Relaxed structures: Pm-3m TiIr3(110) on Fm-3m Cu(111)

3 cells of TiIr3(110) on 11 of Cu(111), with [1-1-1] along [2-31]; the film is strained by +1.7% and −4.6% in the plane and +0.7% along its normal. The learned potential PET-MAD placed the film on the substrate, for up to three pairs of terminations. DFT then relaxed up to 6 Å on each side of the interface, with the rest of the substrate held and the rest of the film rigid, and the same atoms of each slab alone.

The interface (66 Cu, 45 Ir and 15 Ti atoms), relaxed in r2SCAN+rVV10:
126
Lattice="-1.262 6.5574 0 -8.8338 -2.1858 0 0 0 38.4" pbc="T T F"
Cu -7.571 -1.462 7.019
Cu -8.833 0.724 7.019
Cu -6.309 0.724 7.019
Cu -3.785 0.724 7.019
Cu -1.261 0.724 7.019
Cu -7.571 2.909 7.019
Cu -5.047 2.909 7.019
Cu -2.523 2.909 7.019
Cu -6.309 5.095 7.019
Cu -3.785 5.095 7.019
Cu -1.261 5.095 7.019
Cu -8.834 -0.734 9.046
Cu -6.31 -0.734 9.046
Cu -3.786 -0.734 9.046
Cu -7.572 1.452 9.046
Cu -5.048 1.452 9.046
Cu -2.524 1.452 9.046
Cu -8.834 3.638 9.046
Cu -6.31 3.638 9.046
Cu -3.786 3.638 9.046
Cu -1.262 3.638 9.046
Cu -2.524 5.824 9.046
Cu -8.829 -2.184 11.079
Cu -7.567 0.002 11.079
Cu -5.043 0.002 11.079
Cu -2.519 0.002 11.079
Cu -8.829 2.188 11.079
Cu -6.305 2.188 11.079
Cu -3.781 2.188 11.079
Cu -1.257 2.188 11.079
Cu -7.567 4.374 11.079
Cu -5.043 4.374 11.079
Cu -2.519 4.374 11.079
Cu -7.576 -1.473 13.127
Cu -8.847 0.715 13.138
Cu -6.31 0.718 13.108
Cu -3.778 0.741 13.113
Cu -7.57 2.895 13.115
Cu -5.042 2.934 13.103
Cu -6.311 5.109 13.104
Cu -1.274 0.717 13.158
Cu -2.527 2.907 13.152
Cu -3.782 5.102 13.15
Cu -1.278 5.092 13.157
Cu -3.803 -0.671 15.14
Cu -7.552 1.375 15.15
Cu -5.054 1.515 15.094
Cu -6.318 3.677 15.118
Cu -8.825 -0.792 15.179
Cu -6.326 -0.77 15.167
Cu -2.564 1.432 15.241
Cu -8.792 3.569 15.156
Cu -1.287 3.607 15.212
Cu -3.789 3.655 15.214
Cu -2.581 5.807 15.273
Cu -5.145 0.175 17.069
Cu -6.326 2.309 17.097
Cu -9.977 4.154 17.139
Cu -5.118 4.532 17.102
Cu -8.759 1.978 17.162
Cu -1.214 2.008 17.179
Cu -3.887 2.264 17.299
Cu -7.596 -0.159 17.35
Cu -2.445 4.293 17.421
Cu -7.527 4.398 17.376
Cu -2.594 0.001 17.787
Ir -4.903 -0.67 19.296
Ir -0.431 0.66 19.316
Ir -6.74 1.274 19.283
Ir -2.417 2.351 19.329
Ir -8.733 3.129 19.311
Ir -4.165 4.186 19.329
Ti -7.077 -1.067 20.632
Ir -2.675 -0.004 20.563
Ir -8.978 0.771 20.597
Ti -4.591 1.787 20.627
Ir -6.47 3.615 20.593
Ti -2.035 4.758 20.649
Ir -4.874 -0.54 21.995
Ir -0.474 0.547 21.997
Ir -6.78 1.264 21.998
Ir -2.352 2.381 21.996
Ir -8.662 3.117 22.003
Ir -4.265 4.175 22
Ti -2.674 0.002 23.346
Ti -8.986 0.734 23.334
Ir -4.568 1.824 23.349
Ti -6.462 3.643 23.339
Ir -7.091 -1.091 23.351
Ir -2.045 4.737 23.351
Ir -4.884 -0.545 24.718
Ir -0.467 0.549 24.717
Ir -6.777 1.278 24.717
Ir -2.36 2.37 24.718
Ir -8.67 3.098 24.718
Ir -4.253 4.192 24.717
Ti -7.093 -1.091 26.084
Ir -2.675 0.003 26.084
Ir -8.985 0.732 26.084
Ti -4.569 1.824 26.084
Ir -6.461 3.646 26.084
Ti -2.045 4.738 26.084
Ir -4.888 -0.545 27.445
Ir -0.462 0.548 27.444
Ir -6.772 1.277 27.444
Ir -2.364 2.369 27.445
Ir -8.674 3.098 27.445
Ir -4.248 4.191 27.444
Ir -7.091 -1.092 28.827
Ti -2.676 0.003 28.798
Ti -8.986 0.731 28.798
Ir -4.567 1.822 28.827
Ti -6.462 3.646 28.798
Ir -2.043 4.737 28.827
Ir -4.873 -0.543 30.214
Ir -0.478 0.544 30.214
Ir -6.788 1.273 30.214
Ir -2.349 2.372 30.214
Ir -8.659 3.1 30.214
Ir -4.264 4.187 30.214
Ti -7.094 -1.089 31.376
Ir -2.675 0.002 31.436
Ir -8.985 0.731 31.436
Ti -4.571 1.825 31.376
Ir -6.461 3.645 31.436
Ti -2.046 4.74 31.376

The strained slab of Pm-3m TiIr3(110) alone (45 Ir and 15 Ti atoms), relaxed in r2SCAN+rVV10:
60
Lattice="-1.262 6.5574 0 -8.8338 -2.1858 0 0 0 25.6" pbc="T T F"
Ir -4.959 -0.556 6.763
Ir -0.418 0.544 6.762
Ir -6.728 1.273 6.762
Ir -2.435 2.358 6.763
Ir -8.745 3.086 6.763
Ir -4.204 4.188 6.762
Ir -2.689 -0.005 7.987
Ir -8.999 0.723 7.987
Ir -6.475 3.638 7.987
Ti -7.106 -1.097 8.056
Ti -4.582 1.817 8.056
Ti -2.058 4.731 8.056
Ir -4.887 -0.539 9.386
Ir -0.491 0.528 9.385
Ir -6.801 1.257 9.385
Ir -2.363 2.376 9.385
Ir -8.673 3.104 9.385
Ir -4.277 4.171 9.385
Ir -7.106 -1.099 10.758
Ti -2.689 -0.005 10.764
Ti -8.999 0.724 10.764
Ir -4.582 1.816 10.758
Ti -6.475 3.638 10.764
Ir -2.058 4.73 10.758
Ir -4.898 -0.552 12.117
Ir -0.481 0.542 12.115
Ir -6.79 1.27 12.115
Ir -2.374 2.362 12.117
Ir -8.684 3.091 12.117
Ir -4.267 4.185 12.115
Ti -7.107 -1.098 13.482
Ir -2.689 -0.004 13.483
Ir -8.999 0.724 13.483
Ti -4.583 1.817 13.482
Ir -6.475 3.639 13.483
Ti -2.059 4.731 13.482
Ir -4.902 -0.552 14.843
Ir -0.476 0.541 14.843
Ir -6.786 1.27 14.843
Ir -2.378 2.362 14.843
Ir -8.688 3.091 14.843
Ir -4.262 4.184 14.843
Ir -7.105 -1.099 16.225
Ti -2.69 -0.005 16.196
Ti -9 0.724 16.196
Ir -4.581 1.815 16.225
Ti -6.476 3.638 16.196
Ir -2.057 4.729 16.225
Ir -4.887 -0.55 17.612
Ir -0.492 0.537 17.612
Ir -6.802 1.266 17.612
Ir -2.363 2.364 17.612
Ir -8.673 3.093 17.612
Ir -4.278 4.18 17.612
Ti -7.108 -1.096 18.775
Ir -2.689 -0.005 18.835
Ir -8.999 0.723 18.835
Ti -4.584 1.818 18.775
Ir -6.475 3.638 18.835
Ti -2.06 4.732 18.775

The interface (66 Cu, 45 Ir and 15 Ti atoms), relaxed in r2SCAN+rVV10:
126
Lattice="-1.262 6.5574 0 -8.8338 -2.1858 0 0 0 38.4" pbc="T T F"
Cu -7.571 -1.462 6.999
Cu -8.833 0.724 6.999
Cu -6.309 0.724 6.999
Cu -3.785 0.724 6.999
Cu -1.261 0.724 6.999
Cu -7.571 2.909 6.999
Cu -5.047 2.909 6.999
Cu -2.523 2.909 6.999
Cu -6.309 5.095 6.999
Cu -3.785 5.095 6.999
Cu -1.261 5.095 6.999
Cu -8.834 -0.734 9.026
Cu -6.31 -0.734 9.026
Cu -3.786 -0.734 9.026
Cu -7.572 1.452 9.026
Cu -5.048 1.452 9.026
Cu -2.524 1.452 9.026
Cu -8.834 3.638 9.026
Cu -6.31 3.638 9.026
Cu -3.786 3.638 9.026
Cu -1.262 3.638 9.026
Cu -2.524 5.824 9.026
Cu -8.829 -2.184 11.059
Cu -7.567 0.002 11.059
Cu -5.043 0.002 11.059
Cu -2.519 0.002 11.059
Cu -8.829 2.188 11.059
Cu -6.305 2.188 11.059
Cu -3.781 2.188 11.059
Cu -1.257 2.188 11.059
Cu -7.567 4.374 11.059
Cu -5.043 4.374 11.059
Cu -2.519 4.374 11.059
Cu -7.554 -1.449 13.118
Cu -8.819 0.747 13.084
Cu -6.314 0.719 13.147
Cu -3.792 0.719 13.111
Cu -1.258 0.735 13.087
Cu -7.567 2.909 13.132
Cu -5.058 2.91 13.12
Cu -2.518 2.906 13.086
Cu -6.322 5.099 13.146
Cu -3.782 5.087 13.098
Cu -1.252 5.129 13.077
Cu -3.748 -0.78 15.146
Cu -8.828 -0.669 15.095
Cu -2.523 1.406 15.136
Cu -3.745 3.577 15.123
Cu -1.247 3.716 15.059
Cu -2.523 5.852 15.119
Cu -7.583 1.44 15.227
Cu -5.04 1.424 15.167
Cu -6.341 3.627 15.204
Cu -8.818 3.68 15.17
Cu -6.356 -0.747 15.3
Cu -1.302 2.364 17
Cu -8.85 -2.015 17.077
Cu -4.94 -0.121 17.146
Cu -4.944 4.184 17.105
Cu -6.239 2.08 17.212
Cu -8.896 2.316 17.189
Cu -2.5 4.468 17.152
Cu -3.734 2.047 17.267
Cu -2.46 -0.02 17.415
Cu -7.707 0.07 17.72
Cu -7.463 4.391 17.653
Ir -1.268 1.521 19.235
Ir -7.596 2.293 19.319
Ir -5.115 5.253 19.264
Ti -3.188 3.407 19.445
Ti -5.697 0.525 19.466
Ti -9.505 4.062 19.454
Ir -7.943 -0.09 20.557
Ir -3.454 1.063 20.579
Ir -5.406 2.871 20.612
Ir -0.965 3.912 20.605
Ir -7.275 4.67 20.569
Ir -2.919 5.739 20.586
Ir -5.711 0.481 21.99
Ir -3.186 3.396 21.995
Ir -9.501 4.115 21.988
Ti -1.29 1.566 22.061
Ti -7.605 2.298 22.051
Ti -5.086 5.222 22.061
Ir -7.919 -0.068 23.353
Ir -3.505 1.022 23.36
Ir -5.395 2.852 23.362
Ir -0.981 3.934 23.362
Ir -7.292 4.666 23.354
Ir -2.871 5.765 23.361
Ti -5.713 0.478 24.728
Ir -1.295 1.571 24.729
Ir -7.605 2.3 24.729
Ti -3.189 3.392 24.728
Ti -9.499 4.121 24.728
Ir -5.081 5.215 24.729
Ir -7.921 -0.069 26.096
Ir -3.504 1.024 26.095
Ir -5.397 2.845 26.096
Ir -0.98 3.939 26.095
Ir -7.29 4.668 26.095
Ir -2.873 5.759 26.096
Ir -5.711 0.478 27.446
Ir -3.187 3.393 27.446
Ir -9.497 4.121 27.446
Ti -1.297 1.572 27.456
Ti -7.606 2.301 27.456
Ti -5.083 5.215 27.456
Ir -7.928 -0.082 28.814
Ir -3.496 1.035 28.814
Ir -5.404 2.832 28.814
Ir -0.972 3.949 28.814
Ir -7.282 4.678 28.814
Ir -2.88 5.747 28.814
Ti -5.712 0.483 30.158
Ir -1.295 1.572 30.212
Ir -7.605 2.3 30.212
Ti -3.188 3.397 30.158
Ti -9.498 4.126 30.158
Ir -5.081 5.215 30.212
Ir -7.876 -0.07 31.444
Ir -3.542 1.02 31.444
Ir -5.352 2.845 31.444
Ir -1.018 3.935 31.444
Ir -7.328 4.664 31.444
Ir -2.828 5.759 31.444

The strained slab of Pm-3m TiIr3(110) alone (45 Ir and 15 Ti atoms), relaxed in r2SCAN+rVV10:
60
Lattice="-1.262 6.5574 0 -8.8338 -2.1858 0 0 0 25.6" pbc="T T F"
Ti -5.708 0.488 6.813
Ir -1.291 1.581 6.774
Ir -7.601 2.309 6.774
Ti -3.184 3.403 6.813
Ti -9.494 4.131 6.813
Ir -5.077 5.223 6.774
Ir -7.928 -0.065 7.962
Ir -3.488 1.039 7.962
Ir -5.404 2.85 7.962
Ir -0.964 3.954 7.962
Ir -7.274 4.682 7.962
Ir -2.88 5.764 7.962
Ir -5.708 0.487 9.353
Ti -1.291 1.581 9.424
Ti -7.601 2.309 9.424
Ir -3.184 3.402 9.353
Ir -9.494 4.13 9.353
Ti -5.077 5.224 9.424
Ir -7.911 -0.055 10.758
Ir -3.506 1.03 10.758
Ir -5.387 2.859 10.758
Ir -0.982 3.945 10.758
Ir -7.292 4.673 10.758
Ir -2.863 5.774 10.758
Ti -5.709 0.487 12.118
Ir -1.291 1.581 12.118
Ir -7.601 2.31 12.118
Ti -3.185 3.402 12.118
Ti -9.495 4.13 12.118
Ir -5.077 5.224 12.118
Ir -7.917 -0.06 13.486
Ir -3.5 1.034 13.485
Ir -5.393 2.855 13.486
Ir -0.976 3.949 13.485
Ir -7.286 4.677 13.485
Ir -2.869 5.769 13.486
Ir -5.708 0.488 14.836
Ti -1.293 1.582 14.845
Ti -7.603 2.31 14.845
Ir -3.184 3.402 14.836
Ir -9.493 4.131 14.836
Ti -5.079 5.225 14.845
Ir -7.924 -0.073 16.204
Ir -3.492 1.044 16.204
Ir -5.4 2.842 16.204
Ir -0.968 3.959 16.204
Ir -7.278 4.687 16.204
Ir -2.876 5.756 16.204
Ti -5.708 0.492 17.548
Ti -3.184 3.407 17.548
Ti -9.494 4.135 17.548
Ir -1.291 1.581 17.602
Ir -7.601 2.31 17.602
Ir -5.077 5.224 17.602
Ir -7.872 -0.06 18.834
Ir -3.538 1.03 18.834
Ir -5.349 2.854 18.834
Ir -1.014 3.945 18.834
Ir -7.324 4.673 18.834
Ir -2.825 5.769 18.834
